Relaxed crystal structures

NbSeCl3 (P2/c), relaxed in PBE:
{"group": "P2/c", "cell": {"a": 6.841, "b": 7.42, "c": 12.181, "beta": 97.87}, "sites": [["Nb", "4g", 0.0704, 0.1246, 0.1469], ["Se", "4g", 0.1569, 0.3823, 0.3], ["Cl", "4g", 0.1374, 0.1662, 0.5383], ["Cl", "4g", 0.2263, 0.057, 0.8012], ["Cl", "4g", 0.3485, 0.2451, 0.0774]]}

Mg2NbN3 (C2/m), relaxed in PBE:
{"group": "C2/m", "cell": {"a": 5.384, "b": 9.311, "c": 5.379, "beta": 109.66}, "sites": [["Nb", "4g", 0, 0.1682, 0], ["Mg", "2b", 0, 0.5, 0], ["Mg", "2c", 0, 0, 0.5], ["Mg", "4h", 0, 0.6633, 0.5], ["N", "4i", 0.2319, 0, 0.2385], ["N", "8j", 0.2516, 0.326, 0.233]]}

Mg2NbN3 (C2/c), relaxed in PBE:
{"group": "C2/c", "cell": {"a": 5.409, "b": 9.261, "c": 5.375, "beta": 110.3}, "sites": [["Nb", "4e", 0, 0.084, 0.25], ["Mg", "4e", 0, 0.4156, 0.25], ["Mg", "4e", 0, 0.7462, 0.25], ["N", "4d", 0.25, 0.25, 0.5], ["N", "8f", 0.2694, 0.5757, 0.4958]]}

NbOCl2 (C2), relaxed in PBE:
{"group": "C2", "cell": {"a": 15.256, "b": 3.931, "c": 6.756, "beta": 105.8}, "sites": [["Nb", "4c", 0, 0.038, 0.2194], ["O", "4c", 0, 0.4959, 0.2267], ["Cl", "4c", 0.1327, 0.9934, 0.0815], ["Cl", "4c", 0.1142, 0.9847, 0.5702]]}

NbCoSn (F-43m), relaxed in PBE:
{"group": "F-43m", "cell": {"a": 5.968}, "sites": [["Nb", "4a", 0, 0, 0], ["Sn", "4b", 0.5, 0.5, 0.5], ["Co", "4c", 0.25, 0.25, 0.25]]}

Ca2NbN3 (C2/m), relaxed in PBE:
{"group": "C2/m", "cell": {"a": 5.702, "b": 9.873, "c": 5.878, "beta": 109.12}, "sites": [["Nb", "4g", 0, 0.168, 0], ["Ca", "2b", 0, 0.5, 0], ["Ca", "2c", 0, 0, 0.5], ["Ca", "4h", 0, 0.6646, 0.5], ["N", "4i", 0.2064, 0, 0.2155], ["N", "8j", 0.2536, 0.3168, 0.2132]]}

NbOBr2 (C2), relaxed in PBE:
{"group": "C2", "cell": {"a": 16.5, "b": 3.932, "c": 7.08, "beta": 107.46}, "sites": [["Nb", "4c", 0, 0.038, 0.2147], ["O", "4c", 0, 0.4975, 0.2208], ["Br", "4c", 0.1335, 0.9944, 0.0933], ["Br", "4c", 0.1128, 0.9863, 0.5789]]}
